Relaxed structures: amorphous SiO2/HfO2 with an oxide layer of 75% Al and 25% Th

Each slab has the added oxide between SiO2 below and HfO2 above. Learned potentials melted, quenched and relaxed it. DFT then relaxed only its middle, for up to 12 steps.

A slab (Al6Hf24O109Si24Th2), relaxed in r2SCAN:
165
Lattice="10.5 0 0 0 10.5 0 0 0 29" pbc="T T F"
O 4.816 9.271 5.394
O 5.303 1.534 5.521
O 2.946 6.941 5.617
O 7.318 10.379 5.606
O 1.127 8.597 5.708
O 5.71 4.229 5.822
Si 5.718 0.02 5.968
O 1.994 0.681 6.038
O 5.503 6.865 6.102
Si 4.252 7.87 6.11
O 0.053 6.23 6.185
O 7.854 5.862 6.32
Si 1.434 7.113 6.303
O 9.991 10.393 6.311
Si 5.011 2.874 6.403
O 3.381 3.003 6.369
O 0.699 2.908 6.478
Si 1.025 9.971 6.537
Si 8.499 0.38 6.617
O 8.59 2.023 6.595
Si 6.28 5.552 6.609
Si 2.096 2.129 6.794
Si 9.253 5.872 7.152
Si 9.8 2.844 7.325
O 5.594 0.103 7.591
O 3.852 8.416 7.577
O 9.397 4.352 7.691
O 5.571 2.79 7.947
O 1.685 7.072 7.923
O 1.512 9.627 8.067
O 8.112 10.235 8.061
O 6.005 5.307 8.21
O 2.183 1.842 8.398
O 9.069 6.907 8.416
Si 2.499 8.381 8.459
O 10.091 1.973 8.662
Si 6.66 10.375 8.773
Si 5.738 3.947 9.086
Si 1.048 2.386 9.421
O 6.253 8.925 9.405
O 4.27 4.217 9.679
O 1.596 3.902 9.761
O 6.755 0.963 9.904
Si 8.844 6.606 10.009
O 2.463 8.299 10.105
O 6.89 3.67 10.175
O 7.262 6.761 10.41
Si 2.948 4.375 10.571
O 9.104 5.094 10.579
O 9.796 7.673 10.728
Si 6.551 8.157 10.777
O 0.843 1.782 10.907
O 9.12 0.397 11.13
O 2.782 5.839 11.241
Si 8.018 4.108 11.259
Al 9.409 9.211 11.384
O 4.689 0.814 11.559
O 5.193 8.069 11.643
Si 1.891 8.429 11.613
O 7.639 8.99 11.663
Si 9.976 1.591 11.766
O 8.859 2.791 11.781
O 0.695 9.543 11.784
O 3.284 3.537 11.914
Th 6.773 0.772 12.099
Al 3.983 2.048 12.467
O 3.01 9.354 12.462
O 7.199 4.6 12.562
O 1.429 7.352 12.841
Si 4.511 8.738 12.97
Al 1.499 0.087 13.167
O 10.493 1.162 13.235
Hf 2.999 5.672 13.232
O 5.542 2.614 13.268
O 2.613 1.44 13.396
Si 6.137 4.076 13.696
O 5.51 9.754 13.712
O 4.889 5.092 13.855
O 4.007 7.494 13.865
O 8.061 0.119 13.989
O 1.944 4.346 14.079
Si 0.777 7.854 14.421
O 0.934 9.509 14.472
Al 2.139 2.72 14.589
O 9.753 7.498 14.729
O 6.939 4.002 15.091
Al 6.967 9.722 15.073
O 6.899 7.953 15.206
Hf 9.696 0.575 15.377
O 1.787 7.024 15.365
O 0.879 1.958 15.504
O 3.445 2.364 15.741
O 8.49 1.999 15.854
Th 5.108 6.774 15.927
Si 7.859 3.405 16.333
O 8.519 9.562 16.297
O 6.052 0.143 16.356
Hf 8.576 7.512 16.514
O 9.063 4.312 16.833
Hf 4.939 1.763 16.996
O 3.963 5.379 17.007
Al 1.343 6.542 17.044
O 7.031 6.099 17.066
O 0.196 0.355 17.23
Hf 1.936 1.691 17.233
O 1.439 4.772 17.271
O 3.331 0.23 17.45
O 6.67 3.029 17.456
O 10.137 6.735 17.475
O 4.971 8.359 17.504
O 2.348 7.543 18.104
O 3.541 2.788 18.233
Hf 6.341 9.629 18.268
Hf 10.251 4.389 18.512
O 7.587 8.062 18.546
O 0.83 2.521 18.648
O 5.715 1.113 18.732
Hf 3.182 4.68 18.675
Hf 3.094 9.201 18.802
O 8.995 2.64 19.013
Hf 10.169 0.885 19.097
Hf 6.842 6.218 19.07
O 8.174 0.283 19.391
Hf 7.153 2.227 19.458
O 5.102 5.149 19.514
O 8.376 5.105 19.525
O 1.436 10.251 19.531
O 1.401 4.976 19.657
O 4.906 9.503 19.675
O 3.203 1.172 21.217
O 6.698 1.169 21.219
O 10.203 1.168 21.224
O 3.205 6.422 21.225
O 6.7 6.419 21.228
O 10.2 6.418 21.228
O 3.197 3.896 21.42
O 6.699 3.894 21.419
O 10.203 3.891 21.419
O 3.199 9.147 21.423
O 6.701 9.141 21.418
O 10.2 9.143 21.415
Hf 1.45 5.007 21.712
Hf 4.949 5.009 21.713
Hf 8.452 5.008 21.71
Hf 1.449 10.258 21.704
Hf 4.951 10.256 21.706
Hf 8.45 10.257 21.705
Hf 3.2 2.419 22.805
Hf 6.698 2.421 22.803
Hf 10.2 2.422 22.806
Hf 3.2 7.672 22.809
Hf 6.701 7.67 22.81
Hf 10.2 7.674 22.807
O 1.458 1.126 23.178
O 4.952 1.126 23.177
O 8.443 1.129 23.175
O 1.448 3.566 23.238
O 4.946 3.566 23.233
O 8.452 3.568 23.23
O 1.456 6.379 23.181
O 4.95 6.376 23.187
O 8.452 6.378 23.183
O 1.446 8.819 23.232
O 4.951 8.816 23.231
O 8.451 8.82 23.231

A slab (Al6Hf24O109Si24Th2), relaxed in r2SCAN:
165
Lattice="10.5 0 0 0 10.5 0 0 0 29" pbc="T T F"
O 3.835 1.949 5.349
O 5.42 7.312 5.348
O 4.566 9.791 5.432
O 7.179 9.641 5.51
O 4.214 4.76 5.596
O 2.009 0.063 5.783
O 0.617 8.298 5.84
O 9.753 10.49 5.841
O 2.869 7.014 5.887
Si 5.799 8.831 5.914
Si 3.579 0.453 5.992
O 0.619 5.64 5.976
Si 4.319 6.324 6.092
O 7.817 1.751 6.199
Si 3.627 3.347 6.195
Si 8.202 0.136 6.322
Si 0.658 9.84 6.338
O 2.006 3.444 6.373
Si 1.352 7.005 6.436
O 9.778 3.491 6.483
Si 0.667 4.243 6.806
Si 8.435 2.931 7.183
O 5.976 8.555 7.507
O 3.978 0.544 7.571
O 4.425 3.103 7.591
O 7.401 4.099 7.706
O 4.625 6.351 7.694
O 0.725 9.852 7.946
O 8.092 10.269 7.916
O 1.272 7.04 8.069
Si 4.677 1.736 8.429
O 0.771 4.534 8.404
Si 5.634 7.336 8.52
O 8.822 2.155 8.55
O 6.238 1.427 8.753
Si 7.788 0.97 8.964
O 6.863 6.361 8.97
Si 7.057 4.76 9.196
Si 0.964 5.956 9.177
Si 1.064 9.839 9.508
O 10.068 6.391 9.822
O 4.675 7.717 9.791
O 5.722 4.194 9.921
O 2.346 8.893 9.885
O 4.171 2.074 9.954
O 1.315 0.846 10.072
O 10.217 9.301 10.226
O 8.298 4.545 10.258
O 2.194 6.206 10.259
O 7.852 0.328 10.447
Si 3.188 7.627 10.447
Si 5.142 3.008 10.896
Si 9.222 5.694 10.987
O 6.49 2.235 11.385
Si 0.737 1.39 11.505
O 9.896 2.264 11.465
O 8.12 6.609 11.705
Si 7.022 0.744 11.777
Si 10.154 9.211 11.847
O 3.26 7.462 12.046
O 10.261 5.124 12.107
O 1.853 2.314 12.23
O 0.386 7.834 12.204
O 4.495 3.466 12.279
O 0.424 0.032 12.403
O 8.639 9.071 12.418
O 5.889 10.301 12.398
Hf 1.664 6.469 12.715
Si 8.064 7.631 12.956
O 7.94 1.161 13.064
Th 8.963 3.301 13.168
O 6.561 7.736 13.463
Si 1.778 3.128 13.641
O 2.189 4.706 13.552
Al 5.756 9.215 13.773
Al 4.505 3.075 13.961
O 9.059 7.16 14.157
O 0.3 3.035 14.27
O 2.956 2.401 14.534
O 1.814 7.605 14.474
O 4.167 9.271 14.474
Al 7.094 1.116 14.608
O 7.866 4.847 14.649
O 5.587 1.966 14.841
O 4.974 4.391 15.019
O 6.942 9.937 15.028
Si 3.223 8.213 15.228
O 8.094 2.317 15.338
O 9.843 9.396 15.723
O 4.021 6.945 15.752
Al 0.723 8.396 15.813
Hf 8.889 6.253 15.869
Hf 6.76 3.737 15.987
Al 8.186 9.403 16.154
O 2.312 9.118 16.279
Hf 3.81 5.11 16.572
Th 3.255 1.017 16.688
O 0.179 6.878 16.681
O 7.866 7.718 16.788
O 2.7 3.477 17.104
O 8.244 4.756 17.078
O 5.427 4.543 17.522
O 1.289 0.764 17.597
O 4.877 10.405 17.608
O 7.03 2.676 17.845
O 7.848 10.138 17.75
O 2.668 6.146 17.977
Al 7.673 1.197 18.502
O 0.263 4.215 18.465
O 3.931 2.054 18.818
Hf 8.789 4.058 18.824
Hf 0.705 6.389 18.79
Hf 8.363 8.076 18.764
O 9.242 1.81 19.012
O 9.145 6.247 19.041
O 10.036 8.983 18.971
Hf 2.243 3.378 19.103
Hf 0.203 0.425 19.152
Hf 5.519 3.292 19.337
O 4.294 8.311 19.507
Hf 5.333 9.904 19.457
O 4.018 4.557 19.702
Hf 3.473 6.587 19.845
O 6.531 1.238 19.871
O 7.105 4.509 19.913
O 1.734 7.749 19.853
O 6.881 8.633 19.904
O 1.53 1.612 20.01
O 1.721 5.131 20.09
O 0.163 3.124 21.619
O 5.408 3.14 21.618
O 0.167 6.627 21.62
O 5.412 6.63 21.618
O 0.16 10.133 21.613
O 5.41 10.128 21.61
O 2.687 3.134 21.817
O 7.937 3.134 21.812
O 2.69 6.631 21.813
O 7.942 6.628 21.807
O 2.687 10.133 21.806
O 7.934 10.129 21.817
Hf 1.572 1.382 22.099
Hf 6.824 1.382 22.099
Hf 1.574 4.882 22.105
Hf 6.821 4.882 22.102
Hf 1.574 8.382 22.097
Hf 6.823 8.377 22.099
Hf 4.158 3.133 23.203
Hf 9.408 3.129 23.201
Hf 4.159 6.632 23.203
Hf 9.407 6.628 23.2
Hf 4.158 10.131 23.194
Hf 9.41 10.129 23.198
O 0.201 1.377 23.573
O 3.011 1.38 23.625
O 5.45 1.383 23.566
O 8.261 1.382 23.626
O 0.201 4.877 23.575
O 3.01 4.885 23.634
O 5.452 4.885 23.577
O 8.26 4.882 23.629
O 0.202 8.384 23.567
O 3.011 8.386 23.624
O 5.452 8.382 23.57
O 8.261 8.375 23.626

A slab (Al6Hf24O109Si24Th2), relaxed in r2SCAN:
165
Lattice="10.5 0 0 0 10.5 0 0 0 29" pbc="T T F"
O 3.696 0.195 5.345
O 1.957 2.213 5.383
O 0.95 10.071 5.432
O 6.264 9.827 5.545
O 7.103 7.134 5.718
O 8.821 9.131 5.728
Si 2.177 0.62 5.805
O 6.562 4.452 5.813
O 9.173 5.46 5.809
O 1.336 4.87 5.899
O 0.394 7.495 6.06
Si 5.102 0.3 6.201
Si 2.313 3.588 6.249
O 3.919 3.954 6.157
Si 7.304 8.705 6.173
Si 10.387 9.056 6.216
O 5.554 1.892 6.321
Si 7.601 5.665 6.255
Si 0.138 5.901 6.41
Si 5.445 3.518 6.615
O 2.238 0.575 7.413
O 4.855 10.169 7.686
O 2.057 3.175 7.796
O 6.982 8.707 7.787
O 10.259 9.547 7.759
O 7.612 5.646 7.878
O 0.058 5.784 8.024
O 5.776 3.847 8.205
Si 1.889 1.726 8.481
O 4.657 7.613 8.591
Si 5.565 8.991 8.551
O 0.335 1.472 8.877
Si 6.919 4.729 9.009
O 2.004 7.178 9.014
Si 10.296 10.442 9.087
Si 0.878 6.066 9.426
Si 3.403 7.663 9.643
O 2.879 1.595 9.699
O 8.906 0.053 9.915
O 7.897 3.778 9.867
O 6.166 5.669 10.091
O 5.894 9.449 10.076
O 0.816 9.676 10.103
O 1.655 4.794 10.161
O 3.387 9.176 10.274
O 10.362 6.702 10.532
O 3.785 6.682 10.84
O 4.17 4.231 11.046
Si 4.984 5.655 11.196
Si 4.704 9.701 11.157
Si 3.09 1.409 11.25
O 4.568 0.836 11.405
Si 8.371 3.614 11.424
Si 2.595 4.337 11.427
Si 8.856 0.528 11.464
O 8.855 2.103 11.611
O 9.723 4.484 11.625
Si 1.005 9.713 11.695
O 2.361 2.72 11.924
Si 9.713 6.098 11.906
O 2.158 0.351 12.117
O 7.629 10.364 12.222
O 10.253 0.146 12.267
O 8.255 6.631 12.284
O 1.213 8.412 12.523
O 4.675 8.957 12.543
O 7.328 4 12.576
O 5.482 6.026 12.653
O 2.361 5.072 12.799
Al 7.076 5.64 13.146
O 0.058 6.215 13.288
Hf 1.273 1.645 13.761
Si 7.224 10.335 13.787
O 5.78 0.504 13.993
Al 1.166 5.045 14.03
O 6.857 8.763 14.119
O 0.708 3.402 14.476
Hf 0.969 7.838 14.495
Hf 4.765 9.057 14.541
O 9.611 8.48 14.603
O 2.71 8.915 14.739
O 8.304 0.399 14.818
O 2.851 1.555 14.836
O 7.298 6.184 14.869
Al 8.062 7.778 14.921
O 0.571 0.493 15.169
O 5.192 4.46 15.291
O 1.421 6.12 15.364
Th 5.303 2.302 15.537
Al 5.817 5.921 15.911
O 4.908 7.482 15.898
O 4.468 10.328 16.059
Hf 2.482 10.333 16.231
Hf 9.451 10.162 16.294
O 7.992 8.534 16.499
O 7.123 2.452 16.641
O 0.737 8.902 16.582
Th 0.816 2.987 17.044
O 9.589 1.474 17.291
O 4.081 2.55 17.395
O 1.833 1.065 17.671
O 6.03 6.093 17.696
O 2.485 6.814 18.025
Hf 4.451 7.795 17.986
O 9.787 4.077 18.148
O 3.053 9.341 18.113
O 9.5 6.871 18.207
Hf 8.124 2.713 18.347
Hf 0.766 7.852 18.356
Hf 7.783 8.162 18.448
O 9.097 9.667 18.495
O 1.916 3.933 18.562
O 5.944 8.844 18.567
Si 4.554 2.726 18.905
O 6.146 3.05 18.972
Hf 2.316 0.245 19.471
Hf 6.142 5.15 19.543
Hf 2.599 5.441 19.508
Al 9.452 5.474 19.453
O 4.229 4.171 19.639
O 7.994 4.411 19.599
O 0.812 9.33 19.671
Al 9.721 0.286 19.777
O 8.275 1.384 19.813
O 4.009 1.499 19.833
O 4.388 6.701 19.806
O 0.7 6.29 19.908
O 0.671 1.364 19.956
O 7.626 6.798 19.957
O 2.528 0.189 21.588
O 6.033 0.189 21.589
O 9.531 0.188 21.59
O 2.536 5.439 21.589
O 6.037 5.439 21.585
O 9.533 5.438 21.587
O 2.537 2.716 21.789
O 6.038 2.717 21.786
O 9.536 2.716 21.787
O 2.535 7.968 21.783
O 6.034 7.966 21.78
O 9.536 7.966 21.783
Hf 0.785 1.605 22.074
Hf 4.288 1.606 22.073
Hf 7.786 1.604 22.075
Hf 0.786 6.855 22.07
Hf 4.285 6.855 22.068
Hf 7.785 6.854 22.068
Hf 2.537 4.19 23.175
Hf 6.038 4.194 23.173
Hf 9.536 4.19 23.175
Hf 2.534 9.442 23.173
Hf 6.034 9.439 23.172
Hf 9.534 9.441 23.173
O 0.782 0.236 23.547
O 4.282 0.237 23.545
O 7.783 0.237 23.549
O 0.786 5.486 23.543
O 4.288 5.487 23.542
O 7.785 5.49 23.546
O 0.785 3.044 23.602
O 4.289 3.047 23.599
O 7.786 3.047 23.599
O 0.784 8.295 23.595
O 4.285 8.295 23.596
O 7.782 8.296 23.592

A slab (Al6Hf24O109Si24Th2), relaxed in r2SCAN:
165
Lattice="10.5 0 0 0 10.5 0 0 0 29" pbc="T T F"
O 6.327 1.685 5.434
O 8.274 3.358 5.353
O 5.627 4.313 5.668
O 10.084 5.055 5.762
O 4.597 10.316 5.794
O 1.891 0.118 5.893
Si 6.782 3.162 5.925
O 0.167 2.249 6.068
Si 9.652 3.538 6.209
O 1.067 7.062 6.215
O 9.02 7.674 6.235
O 9.786 10.264 6.194
O 7.184 9.766 6.297
Si 5.993 0.391 6.362
O 3.271 8.268 6.434
O 3.303 5.57 6.51
Si 3.222 9.884 6.515
Si 0.534 0.724 6.597
Si 10.114 6.482 6.573
Si 8.67 9.215 6.725
Si 4.653 4.762 6.934
Si 2.508 6.942 6.927
O 6.888 3.154 7.553
O 4.352 3.371 7.771
O 9.363 3.619 7.792
O 5.704 0.952 7.886
O 5.41 5.811 7.9
O 3.261 10.345 8.067
O 0.81 0.624 8.226
O 9.987 6.098 8.165
O 8.748 9.251 8.347
Si 5.638 2.513 8.359
O 2.224 7.022 8.519
Si 9.175 4.836 8.831
O 6.569 7.898 8.844
Si 2.168 0.381 9.116
O 7.698 5.417 9.095
Si 6.348 6.304 9.1
Si 7.881 8.646 9.536
O 1.736 9.471 9.835
Si 2.183 7.927 9.858
O 5.633 2.563 9.965
O 2.633 1.522 10.082
O 8.925 7.709 10.335
O 9.726 4.631 10.389
O 3.671 7.875 10.456
O 5.655 6.152 10.563
O 7.35 9.713 10.61
O 1.093 7.22 10.829
Si 4.697 7.134 11.424
Si 10.151 7.782 11.394
Si 5.332 2.113 11.505
O 5.492 0.516 11.706
Si 2.565 1.488 11.724
Si 9.632 5.02 12.001
Si 6.461 9.756 11.951
O 3.84 2.449 12.05
O 5.579 8.33 12.141
O 10.344 9.178 12.122
O 1.192 2.118 12.193
O 2.577 0.002 12.312
O 9.785 6.596 12.422
O 6.301 2.932 12.451
O 8.185 4.658 12.631
O 3.912 6.313 12.567
O 0.351 4.423 12.908
Al 1.184 9.773 13.047
O 8.782 2.217 13.121
Si 7.605 3.297 13.298
O 7.182 9.73 13.384
Hf 0.104 2.349 13.808
Th 2.26 5.745 13.842
O 1.903 8.305 13.854
O 0.309 0.273 14.31
Th 6.082 8.263 14.76
O 7.08 3.48 14.854
O 1.667 3.553 14.896
O 6.281 6.209 14.862
O 4.028 4.758 15.197
O 3.224 10.219 15.216
Si 2.486 8.811 15.334
O 9.774 3.149 15.516
Al 5.842 4.657 15.488
O 3.544 7.573 15.648
Hf 9.373 9.873 15.649
O 8.295 0.909 15.708
O 0.821 5.95 15.812
O 8.119 8.29 15.801
Al 3.098 3.446 15.927
O 4.235 2.225 16.037
O 0.949 8.579 16.124
Al 0.468 4.207 16.289
O 5.418 9.291 16.747
Hf 8.11 2.594 16.757
Hf 4.239 0.507 16.921
Si 0.847 7.15 16.944
O 6.404 4.34 17.174
O 2.065 4.01 17.324
O 6.418 1.577 17.483
O 9.774 4.268 17.647
O 2.964 9.427 17.571
O 9.332 9.531 17.607
Hf 4.259 7.779 17.723
O 2.2 7.036 17.825
O 2.16 1.386 17.926
O 10.034 6.934 17.874
O 6.175 7.05 17.861
O 9.513 1.693 18.033
Hf 8.1 7.781 17.977
Al 0.653 2.011 18.603
O 4.141 5.795 18.874
Hf 6.204 5.119 18.996
O 4.378 0.575 19.063
Hf 2.728 4.378 19.216
O 8.034 6.046 19.219
Hf 9.877 5.213 19.328
Hf 2.433 10.307 19.31
Hf 6.044 1.726 19.392
Hf 9.237 10.479 19.403
O 7.298 3.466 19.593
Al 2.191 7.343 19.64
O 4.396 3.315 19.725
O 0.811 3.416 19.703
O 1.237 5.869 19.728
O 3.761 8.31 19.681
O 8.031 8.726 19.681
O 0.632 0.705 19.791
O 1.046 8.653 19.787
O 7.674 0.897 19.988
O 2.523 4.668 21.405
O 6.024 4.672 21.406
O 9.515 4.672 21.407
O 2.523 9.916 21.4
O 6.024 9.92 21.402
O 9.514 9.921 21.401
O 2.526 2.141 21.596
O 6.028 2.143 21.601
O 9.525 2.145 21.599
O 2.525 7.39 21.598
O 6.025 7.393 21.602
O 9.524 7.393 21.599
Hf 0.776 3.256 21.887
Hf 4.276 3.257 21.887
Hf 7.775 3.261 21.89
Hf 0.776 8.505 21.883
Hf 4.277 8.506 21.884
Hf 7.775 8.51 21.887
Hf 2.526 0.669 22.983
Hf 6.026 0.67 22.987
Hf 9.524 0.671 22.985
Hf 2.526 5.92 22.988
Hf 6.026 5.921 22.991
Hf 9.524 5.922 22.99
O 0.777 1.816 23.412
O 4.275 1.816 23.413
O 7.777 1.818 23.413
O 0.774 4.626 23.358
O 4.275 4.625 23.36
O 7.773 4.628 23.369
O 0.776 7.068 23.413
O 4.275 7.068 23.415
O 7.777 7.069 23.416
O 0.773 9.875 23.353
O 4.275 9.875 23.355
O 7.774 9.877 23.363

A slab (Al6Hf24O109Si24Th2), relaxed in r2SCAN:
165
Lattice="10.5 0 0 0 10.5 0 0 0 29" pbc="T T F"
O 10.432 10.447 5.197
O 2.629 0.649 5.298
O 0.204 5.222 5.295
O 7.85 9.579 5.32
O 2.8 4.302 5.414
O 0.784 2.546 5.475
O 5.471 4.987 5.526
O 8.093 5.905 5.486
O 9.876 7.841 5.648
O 6.049 7.687 5.679
O 5.212 10.276 5.694
Si 1.084 0.961 5.778
Si 1.238 4.073 5.876
Si 9.383 9.387 5.89
O 4.524 2.376 6.01
Si 6.55 6.152 5.993
Si 9.622 6.257 5.995
Si 4.257 4.004 6.11
Si 6.425 9.243 6.078
Si 4.026 0.804 6.166
O 1.032 0.646 7.366
O 1.184 4.244 7.488
O 9.28 9.691 7.495
O 6.723 6.075 7.587
O 9.85 6.064 7.614
O 3.598 0.367 7.699
O 4.113 4.438 7.667
O 6.734 9.429 7.68
Si 8.024 10.09 8.443
Si 2.177 0.593 8.488
O 7.815 1.216 8.534
Si 0.467 5.274 8.508
O 5.628 2.714 8.813
O 2.148 2.112 9.065
Si 4.712 4.034 9.109
Si 6.326 6.543 9.137
O 5.447 7.926 9.293
O 1.49 6.113 9.428
O 10.109 4.329 9.544
Si 6.578 1.604 9.555
O 5.514 5.278 9.701
O 8.343 9.305 9.791
O 1.947 10.137 9.757
O 5.835 0.177 9.855
O 3.639 3.788 10.292
O 7.48 6.692 10.306
O 0.233 8.075 10.417
Si 5.412 9.173 10.372
Si 2.549 2.64 10.529
O 7.207 2.15 10.943
Si 1.077 6.784 10.864
Si 9.515 9.036 10.867
O 3.965 9.32 11.014
Si 10.446 4.139 11.104
Si 2.734 10.31 11.202
O 3.182 1.384 11.318
O 1.258 3.226 11.32
O 9.996 10.451 11.403
O 6.336 8.724 11.613
O 0.145 5.668 11.697
O 2.348 7.087 11.768
Si 7.346 7.485 11.753
O 9.244 3.535 11.992
O 8.813 8.14 12.04
Si 7.897 2.632 12.316
O 1.968 10.036 12.578
O 6.983 6.584 13.042
O 6.967 3.685 13.097
O 8.338 1.435 13.342
Si 2.815 6.798 13.316
Th 0.06 0.223 13.507
O 4.324 7.287 13.597
O 2.52 5.269 13.719
O 4.416 2.299 13.961
Al 5.654 3.461 14.241
Th 8.975 5.487 14.228
O 1.899 7.673 14.35
O 1.065 2.01 14.378
Al 5.76 6.631 14.44
O 4.968 4.993 14.722
O 9.182 7.72 14.675
Hf 3.019 1.433 14.973
O 9.305 3.333 15.144
O 4.084 9.983 15.071
Al 3.286 4.822 15.213
Al 2.759 8.867 15.21
O 1.591 10.213 15.287
Hf 7.906 1.441 15.444
O 7.264 5.872 15.494
O 6.684 0.027 15.615
O 6.54 2.916 15.643
O 0.326 5.463 15.635
O 9.319 10.259 15.58
O 2.617 3.322 15.798
O 5.689 7.751 15.934
Si 9.252 8.653 15.948
Hf 0.569 3.324 16.078
Al 5.415 9.525 16.141
O 0.205 8.404 16.687
O 2.968 5.632 16.792
O 2.971 1.114 17.028
O 2.646 8.45 17.003
Hf 1.15 6.579 17.161
O 8.188 8.254 17.155
O 0.28 1.626 17.316
Hf 1.315 10.289 17.33
O 8.07 2.003 17.407
Al 6.685 3.341 17.371
Hf 6.666 6.455 17.382
O 5.473 4.734 17.516
O 7.893 4.681 17.804
O 0.499 4.384 17.869
O 4.903 9.868 17.861
O 5.563 2.259 18.178
O 4.954 6.938 18.445
Hf 3.862 5.132 18.619
O 10.132 6.743 18.599
Hf 4.004 1.41 18.716
O 10.32 9.971 18.671
Hf 9.274 1.277 18.762
Hf 3.803 8.498 18.774
Hf 9.459 4.779 19.014
O 2.359 6.683 19.009
Hf 9.019 8.444 19.03
O 3.078 3.217 19.119
O 2.434 10.193 19.113
O 7.585 6.915 19.321
O 7.906 10.248 19.299
O 9.281 2.931 19.779
O 5.326 8.766 20.437
O 5.437 5.268 20.605
O 0.378 5.012 20.682
O 0.264 8.353 20.699
O 0.42 1.267 20.755
O 5.656 1.5 20.832
O 2.921 5.003 20.834
O 2.844 8.465 20.775
O 2.861 1.347 20.92
Hf 2.021 3.211 21.061
O 8.116 4.704 21.124
Hf 1.814 6.666 21.08
Hf 1.732 10.162 21.144
Hf 6.848 10.16 21.067
Hf 7.057 6.53 21.251
O 8.092 8.556 21.295
O 8.167 1.071 21.72
Hf 6.968 3.009 22.21
Hf 4.331 8.438 22.189
Hf 9.695 4.889 22.308
Hf 4.45 5.139 22.343
Hf 9.753 8.231 22.346
Hf 4.383 1.252 22.441
Hf 9.928 1.552 22.441
O 3.607 3.216 22.512
O 0.691 3.215 22.587
O 0.501 6.641 22.649
O 5.679 6.968 22.625
O 5.626 9.975 22.637
O 3.187 6.756 22.678
O 8.561 6.582 22.768
O 0.099 10.126 22.794
O 3.076 10.098 22.75
O 8.778 3.161 23.149
O 6.139 4.495 23.129
O 5.909 1.942 23.449

A slab (Al6Hf24O109Si24Th2), relaxed in r2SCAN:
165
Lattice="10.5 0 0 0 10.5 0 0 0 29" pbc="T T F"
O 8.019 7.15 5.348
O 6.321 9.27 5.453
O 5.318 6.712 5.6
O 4.869 4.063 5.741
O 8.17 0.663 5.803
Si 6.573 7.713 5.926
O 5.598 1.404 5.975
O 0.346 6.641 5.995
Si 6.651 0.181 6.24
O 3.066 2.214 6.153
O 2.818 5.676 6.246
Si 4.449 5.534 6.34
O 0.367 1.914 6.391
Si 9.285 6.987 6.386
Si 4.62 2.615 6.473
O 8.524 3.012 6.572
Si 9.27 1.555 6.668
O 1.88 10.378 6.718
Si 1.857 1.486 6.95
Si 1.638 6.504 6.997
O 9.398 8.479 7.039
O 8.886 5.684 7.269
O 2.342 7.92 7.317
O 6.735 7.722 7.546
Si 8.494 4.187 7.685
O 6.513 10.289 7.838
O 4.791 5.529 7.936
O 9.37 0.597 7.991
Si 1.972 9.331 7.952
O 4.869 2.918 8.074
Si 9.541 9.507 8.295
O 7.057 4.287 8.385
O 2.27 1.735 8.538
O 1.124 5.967 8.463
O 9.59 3.572 8.713
Si 5.484 4.293 8.73
Si 6.81 8.898 8.656
O 0.569 9.319 8.788
O 3.149 9.835 8.944
O 8.33 9.072 9.292
Si 3.003 0.791 9.683
O 5.842 8.388 9.82
Si 1.077 5.988 10.064
O 5.104 4.578 10.247
O 4.418 1.188 10.347
Si 9.929 3.523 10.292
O 10.253 1.971 10.598
O 0.709 4.472 10.587
O 2.542 6.482 10.573
O 10.425 6.964 10.596
O 2.041 0.739 10.998
O 6.589 2.304 11.179
O 8.668 3.926 11.249
Si 5.656 8.629 11.417
Si 0.61 1.123 11.642
Si 5.519 1.123 11.557
O 6.191 10.154 11.585
O 4.05 8.487 11.72
Si 4.786 4.686 11.814
Si 3.114 7.159 11.95
Si 7.425 3.351 12.095
O 3.82 3.522 12.263
O 6.536 7.662 12.346
O 10.359 10.313 12.255
O 6.41 4.705 12.408
O 4.237 6.064 12.447
Th 10.136 7.848 12.57
O 1.849 7.451 12.897
O 5.03 1.326 13.097
O 0.836 1.882 13.067
Al 7.024 6.294 13.316
O 8.741 6.44 13.351
O 7.702 2.704 13.516
Th 3.097 2.172 13.866
Al 0.1 0.35 14.032
O 9.695 9.232 14.429
O 1.741 0.02 14.56
Al 6.599 2.231 14.795
O 5.302 3.499 15.023
O 6.449 5.979 14.959
O 2.359 3.854 15.066
O 6.616 0.448 15.189
O 9.611 1.089 15.331
Si 5.431 4.969 15.739
Hf 8.365 9.817 15.764
O 3.917 0.866 15.858
Al 2.613 10.069 15.942
O 10.394 3.819 15.975
Al 5.338 9.954 16.007
O 4.03 5.737 16.05
O 6.693 8.634 16.075
O 3.862 8.808 16.05
O 7.548 2.609 16.249
Al 9.304 2.532 16.327
Si 1.424 4.04 16.316
O 9.064 8.252 17.135
O 6.11 5.042 17.27
O 1.548 5.457 17.258
Hf 3.414 7.164 17.288
O 1.545 8.1 17.311
Hf 7.127 7.055 17.368
O 2.05 0.173 17.501
O 8.465 0.234 17.538
O 1.973 3.021 17.534
O 8.776 5.762 17.641
O 5.409 0.019 17.74
O 5.276 2.614 17.772
Hf 10.472 6.906 17.863
Hf 3.573 1.558 18.003
O 5.263 7.475 17.968
Hf 7.086 1.701 18.093
O 9.129 2.746 18.141
Hf 5.37 4.24 19.085
Hf 8.649 4.399 19.147
O 7.245 8.293 19.053
O 3.392 8.359 19.14
Hf 1.694 9.482 19.098
Hf 8.871 9.566 19.137
Hf 2.045 4.357 19.152
Hf 5.322 9.155 19.212
O 3.551 5.622 19.268
O 10.489 8.159 19.384
O 3.55 3.072 19.482
O 7.024 3.114 19.511
O 0.109 5.344 19.498
O 0.061 0.228 19.614
O 3.53 0.347 19.616
O 6.979 5.601 19.61
O 7.122 0.307 19.67
O 1.803 9.663 21.245
O 5.313 9.664 21.246
O 8.808 9.665 21.245
O 1.808 4.412 21.25
O 5.303 4.413 21.253
O 8.813 4.415 21.253
O 1.812 1.691 21.433
O 5.306 1.692 21.439
O 8.809 1.691 21.439
O 1.809 6.937 21.443
O 5.308 6.939 21.441
O 8.806 6.94 21.441
Hf 0.06 0.572 21.726
Hf 3.558 0.573 21.724
Hf 7.058 0.574 21.727
Hf 0.057 5.821 21.735
Hf 3.558 5.82 21.736
Hf 7.057 5.823 21.733
Hf 1.811 3.156 22.831
Hf 5.307 3.156 22.834
Hf 8.811 3.156 22.832
Hf 1.808 8.407 22.83
Hf 5.309 8.408 22.83
Hf 8.808 8.411 22.83
O 0.063 4.449 23.21
O 3.554 4.447 23.209
O 7.058 4.45 23.204
O 0.057 9.701 23.201
O 3.556 9.697 23.192
O 7.06 9.703 23.202
O 0.062 2.007 23.252
O 3.558 2.003 23.259
O 7.058 2.01 23.255
O 0.056 7.259 23.258
O 3.56 7.257 23.262
O 7.057 7.26 23.259
